Relaxed structures from a DFT study of interstitial H at the As core of the 90° Shockley partial in GaAs (F-43m)

They can include metastable forms and reference structures, such as a clean host or a free molecule. Learned potentials proposed many of the starting structures, and made any amorphous part.

The defect in the dipole's cell (As288Ga288H, net moment 1 μB), relaxed in r2SCAN:
577
Lattice="19.6274 -19.6999 0.0151 21.968 19.6999 -0.0305 0 0 16.0337" pbc="T T T"
As 20.435 -16.825 0.01
Ga 22.726 -15.994 0.01
As 15.685 -13.531 0.008
As 22.626 -13.537 0.008
Ga 18.008 -12.707 0.011
As 10.978 -10.259 0.016
As 17.971 -10.249 0.008
As 24.88 -10.233 0.003
Ga 20.292 -9.434 0.008
As 20.322 -6.977 0.01
As 27.202 -6.987 0.005
Ga 22.638 -6.154 0.008
Ga 29.504 -6.195 0.021
Ga 8.595 -6.113 0.014
Ga 15.703 -6.141 0.001
As 36.249 -3.814 -0.004
As 8.504 -3.658 0.015
As 15.828 -3.686 -0.002
As 22.75 -3.698 0.011
As 29.553 -3.742 0.013
Ga 3.813 -2.863 0.012
Ga 18.188 -2.872 0.005
Ga 25.064 -2.866 0.003
As 18.523 -0.428 0.005
Ga 1.115 0.417 0.022
Ga 20.841 0.418 -0.009
As 35.491 2.817 0.03
As 21.132 2.867 0.001
As 14.355 2.998 -0.007
Ga 16.637 3.747 0.002
Ga 23.46 3.705 0.001
Ga 37.792 3.714 0
As 30.592 6.093 0.011
As 16.707 6.181 0.006
As 23.571 6.162 -0.001
Ga 18.999 6.987 -0.001
Ga 25.893 6.988 0.01
Ga 32.935 6.951 -0.006
As 12.132 9.412 -0.013
As 19.022 9.433 0.001
As 25.94 9.446 -0.004
Ga 14.429 10.2 0.023
Ga 21.316 10.264 -0.008
Ga 28.265 10.268 0.006
As 21.282 12.718 -0.012
As 28.245 12.73 -0.011
Ga 16.694 13.448 -0.007
Ga 23.582 13.546 -0.015
As 23.478 16 -0.024
Ga 18.864 16.789 -0.016
As 3.454 -0.413 0.077
Ga 7.909 0.399 0.058
Ga 30.496 3.609 0.144
As 14.407 12.637 0.062
Ga 31.869 -3.056 0.213
Ga 13.883 0.617 0.272
As 32.424 -0.678 0.719
Ga 11.64 0.609 1.305
As 34.724 -0.637 1.746
Ga 12.178 -6.049 1.942
As 12.24 -3.568 1.852
As 28.741 -0.464 1.947
As 10.966 2.931 1.897
Ga 8.704 7.012 1.947
As 17.002 -16.818 2.022
Ga 19.302 -15.981 2.02
As 19.175 -13.53 2.012
As 26.046 -13.505 1.99
Ga 14.475 -12.743 2.012
Ga 21.481 -12.711 2.011
As 14.466 -10.262 2.007
As 21.442 -10.258 2.009
As 28.305 -10.257 1.991
Ga 30.615 -9.508 2.003
Ga 9.814 -9.388 2.024
Ga 16.803 -9.433 2.015
Ga 23.744 -9.43 2.01
As 30.605 -7.082 2.009
As 16.838 -6.966 2.021
As 23.77 -6.979 2.01
As 9.828 -6.897 2.012
Ga 19.176 -6.155 2.016
Ga 26.075 -6.17 2.006
As 5.027 -3.666 2.023
As 19.297 -3.696 2.024
As 26.163 -3.714 2.004
Ga 35.115 -3.053 2.007
Ga 21.632 -2.863 2.013
Ga 28.468 -2.925 2.015
Ga 14.683 -2.81 1.982
As 21.919 -0.412 2.015
Ga 17.494 0.407 2.037
Ga 24.254 0.427 1.98
Ga 39.303 0.429 1.982
As 4.239 2.873 2
As 17.71 2.864 2.007
As 24.613 2.873 2.001
Ga 34.158 3.577 2.009
Ga 20.011 3.695 2.008
Ga 26.981 3.682 2.009
Ga 6.493 3.755 1.961
Ga 13.208 3.819 1.97
As 20.122 6.15 2.004
As 27.073 6.149 2.003
As 34.1 6.074 1.989
As 13.267 6.237 2.002
Ga 29.423 6.945 2.028
Ga 15.571 6.979 2.01
Ga 22.426 6.988 2.004
As 15.58 9.414 2.023
As 22.468 9.446 1.999
As 29.459 9.432 2.004
Ga 17.87 10.232 2.008
Ga 24.779 10.278 1.999
As 17.837 12.677 2.008
As 24.76 12.737 1.992
Ga 20.119 13.519 1.995
Ga 27.077 13.575 1.996
As 20.017 15.971 1.986
Ga 22.294 16.815 1.981
As 21.98 19.272 1.99
Ga 32.896 -6.323 2.114
Ga 7.347 -2.789 2.062
As 15.204 -0.401 2.063
Ga 4.653 0.426 2.065
As 31.7 2.759 2.137
As 32.866 -3.897 2.233
As 7.035 -0.336 2.203
Ga 30.999 0.378 2.408
As 11.752 -0.361 3.634
Ga 11.192 -2.749 3.913
As 38.092 -0.432 3.912
Ga 27.638 0.394 3.922
Ga 35.709 0.403 3.866
Ga 9.856 3.802 3.926
As 9.845 6.234 3.944
As 20.448 -16.823 4.023
Ga 22.738 -15.992 4.024
As 15.678 -13.543 4.012
As 22.622 -13.542 4.015
Ga 18.003 -12.717 4.013
Ga 24.913 -12.719 4.009
As 10.979 -10.26 4.02
As 17.973 -10.259 4.013
As 24.867 -10.274 4.011
Ga 27.162 -9.476 4.001
Ga 13.304 -9.386 4.002
Ga 20.294 -9.44 4.013
As 20.328 -6.984 4.014
As 27.159 -7.043 4.01
As 13.323 -6.898 3.982
Ga 29.468 -6.334 4.013
Ga 22.642 -6.154 4.012
Ga 15.68 -6.109 4.023
Ga 8.672 -5.998 4.022
As 29.456 -3.919 4.003
As 36.247 -3.778 4.03
As 22.758 -3.699 4.011
As 15.774 -3.644 4.034
As 8.701 -3.492 4.029
Ga 3.789 -2.873 4.016
Ga 18.156 -2.852 4.026
Ga 25.073 -2.875 4.006
As 3.453 -0.419 4.019
As 25.332 -0.421 3.992
Ga 1.14 0.423 4
Ga 20.839 0.419 4.048
As 28.134 2.827 4.024
As 35.419 2.849 3.991
As 14.278 2.868 3.959
As 21.14 2.87 4.012
As 7.573 2.999 3.991
Ga 16.573 3.678 4.003
Ga 23.469 3.709 4.003
Ga 37.757 3.699 3.977
As 16.677 6.132 4.011
As 23.586 6.17 4.003
Ga 32.934 6.947 4
Ga 12.135 7.016 4.005
Ga 18.974 6.956 4.007
Ga 25.913 6.999 4.002
As 12.128 9.442 4.011
As 19.01 9.407 4.006
As 25.963 9.467 3.998
Ga 14.44 10.183 4.038
Ga 21.304 10.25 4.003
Ga 28.294 10.307 3.999
As 21.274 12.704 3.999
As 28.305 12.79 3.992
Ga 16.692 13.472 4.017
Ga 23.572 13.536 3.994
As 23.463 15.988 3.986
Ga 18.859 16.814 3.978
As 18.499 -0.409 4.091
Ga 14.049 0.395 4.05
Ga 30.553 3.608 4.122
As 30.59 6.097 4.055
As 14.428 12.61 4.077
Ga 31.67 -3.055 4.224
Ga 8.072 0.611 4.29
As 31.148 -0.646 4.733
Ga 10.309 0.601 5.329
As 28.86 -0.618 5.78
As 34.796 -0.48 5.911
Ga 39.257 0.418 5.928
As 10.938 2.924 5.908
As 16.96 -16.826 6.016
Ga 19.274 -15.995 6.021
As 19.164 -13.54 6.021
As 26.045 -13.502 6.028
Ga 14.51 -12.699 6.014
Ga 21.473 -12.721 6.021
As 21.434 -10.266 6.02
As 28.309 -10.257 6.006
As 14.486 -10.232 6.003
Ga 30.611 -9.482 6.033
Ga 9.814 -9.386 6.021
Ga 16.82 -9.422 6.015
Ga 23.736 -9.441 6.013
As 30.604 -7.052 6.041
As 16.856 -6.963 6.012
As 23.758 -6.992 6.018
As 9.827 -6.898 6.024
Ga 19.191 -6.152 6.017
Ga 26.064 -6.2 6.017
Ga 12.175 -6.05 6.006
As 26.13 -3.753 6.019
As 5.003 -3.694 6.011
As 19.317 -3.698 6.016
As 12.227 -3.565 6.006
Ga 28.431 -3.024 5.993
Ga 21.654 -2.865 6.019
Ga 35.083 -2.948 6.009
Ga 7.309 -2.809 6.013
As 21.981 -0.418 6.03
Ga 24.301 0.435 6.017
As 4.238 2.879 6.016
As 17.683 2.861 6.016
As 24.607 2.883 6.011
Ga 13.228 3.713 5.973
Ga 19.997 3.686 6.008
Ga 26.96 3.701 5.995
Ga 34.233 3.69 6.028
Ga 6.502 3.759 6.021
As 20.115 6.145 6.011
As 13.253 6.162 5.994
As 27.068 6.164 6.007
As 34.155 6.153 5.999
Ga 15.552 6.949 6.017
Ga 8.71 7.004 5.966
Ga 22.422 6.981 6.004
Ga 29.408 6.984 6.024
As 15.577 9.388 6.036
As 22.464 9.437 6.005
As 29.452 9.459 6.009
Ga 17.868 10.214 6.01
Ga 24.775 10.266 5.999
As 17.844 12.66 6.008
As 24.75 12.722 5.996
Ga 20.118 13.527 6
Ga 27.064 13.555 5.988
As 20.014 15.985 5.986
Ga 22.294 16.827 5.987
As 21.982 19.287 5.965
Ga 32.902 -6.297 6.085
Ga 14.638 -2.781 6.061
As 6.754 -0.4 6.096
Ga 4.477 0.417 6.057
Ga 17.309 0.417 6.084
As 31.908 2.815 6.115
As 32.871 -3.862 6.154
As 14.918 -0.332 6.204
Ga 32.557 0.423 6.407
As 10.2 -0.387 7.638
Ga 10.815 -2.773 7.913
Ga 27.904 0.408 7.937
Ga 35.933 0.381 7.883
Ga 9.872 3.773 7.928
As 20.434 -16.824 8.026
Ga 22.726 -15.994 8.027
As 15.684 -13.531 8.021
As 22.626 -13.537 8.025
Ga 18.007 -12.707 8.026
Ga 24.908 -12.675 8.019
As 10.98 -10.244 8.029
As 17.973 -10.248 8.025
As 24.881 -10.232 8.02
Ga 13.317 -9.411 8.01
Ga 20.294 -9.432 8.025
Ga 27.185 -9.432 8.01
As 20.328 -6.974 8.027
As 27.205 -6.985 8.023
As 13.356 -6.94 7.989
Ga 22.647 -6.15 8.026
Ga 29.51 -6.198 8.041
Ga 8.596 -6.111 8.029
Ga 15.706 -6.138 8.018
As 36.239 -3.8 7.992
As 8.505 -3.656 8.033
As 15.831 -3.683 8.015
As 22.77 -3.691 8.027
As 29.564 -3.74 8.037
Ga 3.813 -2.862 8.029
Ga 18.192 -2.869 8.023
Ga 25.094 -2.865 8.026
As 18.529 -0.425 8.024
As 25.508 -0.421 7.956
As 38.232 -0.437 7.964
Ga 1.113 0.417 8.038
Ga 20.851 0.417 8.013
As 35.44 2.824 8.014
As 7.63 2.88 8.001
As 21.125 2.868 8.014
As 28.168 2.857 7.974
As 14.354 2.999 8.011
Ga 30.567 3.63 8.033
Ga 16.635 3.748 8.021
Ga 23.447 3.71 8.002
Ga 37.757 3.711 8.003
As 30.594 6.118 8.019
As 9.839 6.207 7.965
As 16.706 6.182 8.025
As 23.57 6.165 8.011
Ga 12.136 6.983 7.996
Ga 18.998 6.988 8.016
Ga 25.894 6.988 8.004
Ga 32.934 6.97 7.994
As 12.13 9.414 8.01
As 19.022 9.434 8.019
As 25.939 9.447 8.007
Ga 14.431 10.193 8.037
Ga 21.316 10.266 8.009
Ga 28.259 10.281 8.005
As 21.282 12.72 8.005
As 28.243 12.739 8.002
Ga 16.69 13.458 8.002
Ga 23.582 13.548 8.001
As 23.477 16.002 7.993
Ga 18.857 16.796 7.991
As 3.453 -0.413 8.094
Ga 7.911 0.4 8.076
As 14.411 12.628 8.071
Ga 31.877 -3.023 8.212
Ga 13.88 0.618 8.291
As 32.448 -0.625 8.673
Ga 11.639 0.611 9.324
As 34.726 -0.628 9.753
As 12.241 -3.566 9.869
As 10.966 2.932 9.915
As 16.988 -16.818 10.023
Ga 19.292 -15.983 10.031
As 19.174 -13.531 10.028
As 26.046 -13.503 10.008
Ga 14.489 -12.732 10.026
Ga 21.481 -12.711 10.027
As 14.471 -10.254 10.023
As 21.445 -10.256 10.026
As 28.306 -10.253 10.01
Ga 30.612 -9.497 10.025
Ga 9.819 -9.381 10.037
Ga 16.808 -9.428 10.031
Ga 23.747 -9.426 10.028
As 30.602 -7.069 10.038
As 16.844 -6.962 10.037
As 23.777 -6.975 10.028
As 9.829 -6.892 10.03
Ga 19.183 -6.151 10.033
Ga 26.083 -6.162 10.027
Ga 12.18 -6.046 9.958
As 5.026 -3.666 10.041
As 19.309 -3.691 10.039
As 26.185 -3.706 10.031
Ga 35.12 -3.047 10.012
Ga 21.648 -2.859 10.028
Ga 14.684 -2.809 9.998
As 28.823 -0.461 10.005
As 21.973 -0.411 10.014
Ga 24.335 0.415 9.973
Ga 39.283 0.427 9.985
As 4.24 2.874 10.016
As 17.71 2.865 10.024
As 24.597 2.871 9.997
Ga 34.17 3.609 10.015
Ga 20.011 3.697 10.024
Ga 26.944 3.683 9.972
Ga 6.493 3.757 9.979
Ga 13.208 3.82 9.989
As 34.112 6.095 9.989
As 13.267 6.238 10.021
As 20.122 6.152 10.02
As 27.069 6.153 10.003
Ga 8.704 7.016 9.965
Ga 15.571 6.982 10.029
Ga 22.426 6.989 10.017
Ga 29.403 6.999 9.999
As 15.58 9.416 10.042
As 22.468 9.446 10.016
As 29.452 9.469 10.01
Ga 17.869 10.235 10.022
Ga 24.779 10.279 10.012
As 17.835 12.681 10.018
As 24.759 12.737 10.009
Ga 20.116 13.522 10.009
Ga 27.076 13.575 10.014
As 20.011 15.975 9.996
Ga 22.288 16.817 9.995
As 21.967 19.274 10
Ga 32.899 -6.323 10.113
Ga 28.498 -2.921 10.053
Ga 7.347 -2.789 10.08
As 15.205 -0.4 10.079
Ga 4.652 0.426 10.082
Ga 17.494 0.408 10.052
As 31.708 2.779 10.08
As 32.88 -3.902 10.214
As 7.034 -0.336 10.22
Ga 31.106 0.381 10.427
As 11.751 -0.361 11.651
Ga 30.254 3.823 11.701
Ga 11.192 -2.749 11.93
As 38.095 -0.434 11.929
Ga 35.708 0.388 11.882
Ga 9.856 3.804 11.944
As 20.444 -16.822 12.034
Ga 22.736 -15.991 12.038
As 15.68 -13.545 12.028
As 22.623 -13.54 12.032
Ga 18.006 -12.717 12.031
Ga 24.914 -12.714 12.027
As 10.981 -10.257 12.039
As 17.975 -10.258 12.03
As 24.872 -10.266 12.029
Ga 27.167 -9.461 12.02
Ga 13.309 -9.383 12.019
Ga 20.296 -9.438 12.03
As 20.332 -6.982 12.031
As 27.17 -7.025 12.032
As 13.324 -6.897 11.999
Ga 29.473 -6.281 12.041
Ga 22.646 -6.151 12.031
Ga 15.683 -6.108 12.039
Ga 8.673 -5.998 12.041
As 36.248 -3.782 12.039
As 22.767 -3.696 12.029
As 15.777 -3.643 12.049
As 8.7 -3.492 12.047
Ga 3.786 -2.874 12.033
Ga 18.159 -2.851 12.038
Ga 25.085 -2.872 12.035
As 3.447 -0.42 12.034
As 25.368 -0.42 12.013
Ga 27.704 0.334 12.023
Ga 1.132 0.423 12.011
Ga 20.86 0.417 12.044
As 28.037 2.825 12.021
As 35.426 2.839 11.992
As 14.28 2.868 11.976
As 21.145 2.869 12.024
As 7.573 3 12.008
Ga 16.575 3.68 12.021
Ga 23.473 3.705 12.02
Ga 37.766 3.696 11.99
As 16.678 6.134 12.03
As 9.845 6.235 11.961
As 23.585 6.166 12.016
Ga 12.135 7.019 12.022
Ga 18.976 6.958 12.024
Ga 25.908 7 12.008
Ga 32.969 6.952 12.003
As 12.128 9.446 12.029
As 19.009 9.41 12.022
As 25.962 9.466 12.012
Ga 21.304 10.25 12.02
Ga 28.291 10.31 12.021
As 21.272 12.705 12.014
As 28.305 12.791 12.012
Ga 16.69 13.471 12.029
Ga 23.57 13.535 12.01
As 23.459 15.988 12.001
Ga 18.858 16.812 11.993
As 29.497 -3.861 12.053
As 18.513 -0.408 12.096
Ga 14.049 0.395 12.066
As 30.575 6.194 12.054
Ga 14.438 10.193 12.054
As 14.423 12.62 12.09
Ga 31.745 -3.018 12.204
Ga 8.072 0.611 12.306
As 31.326 -0.641 12.638
H 31.373 2.775 13.099
Ga 10.309 0.601 13.346
As 28.908 -0.522 13.948
Ga 39.26 0.414 13.949
As 10.938 2.924 13.924
As 16.965 -16.828 14.033
Ga 19.278 -15.996 14.036
As 19.165 -13.54 14.038
As 26.045 -13.5 14.044
Ga 14.515 -12.7 14.031
Ga 21.475 -12.719 14.038
As 21.436 -10.264 14.037
As 28.31 -10.254 14.022
As 14.486 -10.235 14.02
Ga 30.61 -9.474 14.048
Ga 9.816 -9.391 14.045
Ga 16.82 -9.423 14.032
Ga 23.739 -9.434 14.03
As 16.854 -6.965 14.028
As 23.764 -6.984 14.037
As 9.827 -6.901 14.042
Ga 19.189 -6.153 14.033
Ga 26.069 -6.178 14.036
Ga 12.175 -6.052 14.024
As 5.001 -3.696 14.029
As 19.313 -3.699 14.029
As 26.154 -3.732 14.045
As 12.227 -3.566 14.022
Ga 35.108 -2.977 14.041
Ga 21.649 -2.867 14.032
Ga 28.441 -2.91 14.023
Ga 7.307 -2.809 14.029
As 34.892 -0.516 13.967
As 21.97 -0.419 14.038
Ga 24.288 0.426 14.027
As 4.236 2.879 14.03
As 17.689 2.861 14.031
As 24.605 2.878 14.031
Ga 13.228 3.713 13.989
Ga 20.005 3.684 14.025
Ga 26.947 3.725 14.043
Ga 6.5 3.759 14.037
As 20.118 6.143 14.027
As 34.156 6.144 14.02
As 13.254 6.162 14.009
As 27.05 6.177 14.028
Ga 8.71 7.007 13.982
Ga 15.552 6.954 14.035
Ga 22.426 6.977 14.022
As 22.464 9.435 14.021
As 29.451 9.457 14.033
Ga 17.867 10.215 14.027
Ga 24.776 10.262 14.019
As 17.841 12.66 14.023
As 24.749 12.719 14.012
Ga 20.116 13.526 14.016
Ga 27.064 13.551 14.01
As 20.012 15.984 14.004
Ga 22.292 16.826 14.005
As 21.985 19.286 13.983
As 30.606 -7.044 14.057
Ga 32.902 -6.284 14.105
Ga 14.639 -2.782 14.075
As 6.752 -0.4 14.111
Ga 4.474 0.416 14.071
Ga 17.316 0.416 14.092
Ga 34.35 3.689 14.059
Ga 29.382 6.984 14.073
As 15.574 9.395 14.054
As 32.88 -3.854 14.173
As 14.924 -0.333 14.217
Ga 32.646 0.271 14.453
As 32.107 2.686 14.455
As 10.199 -0.388 15.654
Ga 10.815 -2.774 15.929
Ga 27.751 0.382 15.925
Ga 35.974 0.375 15.936
Ga 9.871 3.772 15.944
Ga 24.908 -12.676 16.035
Ga 13.314 -9.418 16.029
Ga 27.183 -9.433 16.025
As 13.353 -6.945 16.006
As 25.389 -0.421 16.022
As 38.263 -0.444 16
As 28.123 2.834 16.016
As 7.628 2.88 16.016
As 9.839 6.206 15.98
Ga 12.136 6.981 16.01
